Relaxed point defects in Nb5AlSb2 (I4/mcm)

Each is one defect in a periodic cell, named by the atoms that it adds and removes. Nearby atoms may have rearranged, and its site needn't be the most stable one. Unless it was free, the lattice is the bulk crystal's, which may come from another functional.

One interstitial O atom (Al2Nb10OSb4), relaxed in r2SCAN with the lattice free:
17
Lattice="0.0357 -0.0357 5.3372 5.2676 -5.2677 -7.9329 5.3914 5.2842 8.0057" pbc="T T T"
Nb 6.04 -3.02 -2.53
Nb 4.63 -2.998 0.023
Sb 7.124 -1.718 -0.032
Nb 2.429 -0.665 0.033
Al 0.067 -0.042 1.35
Nb 5.266 0.141 1.332
O 6.46 -1.054 2.552
Sb 3.488 -1.772 2.673
Nb 2.406 0.854 2.652
Nb 8.462 -0.67 2.807
Al 0.128 -0.016 4.018
Nb 5.328 0.078 3.966
Sb 3.551 1.855 5.274
Nb 8.44 0.74 5.36
Nb 6.107 2.942 5.37
Sb 7.214 1.882 8.01
Nb 4.588 2.965 7.99
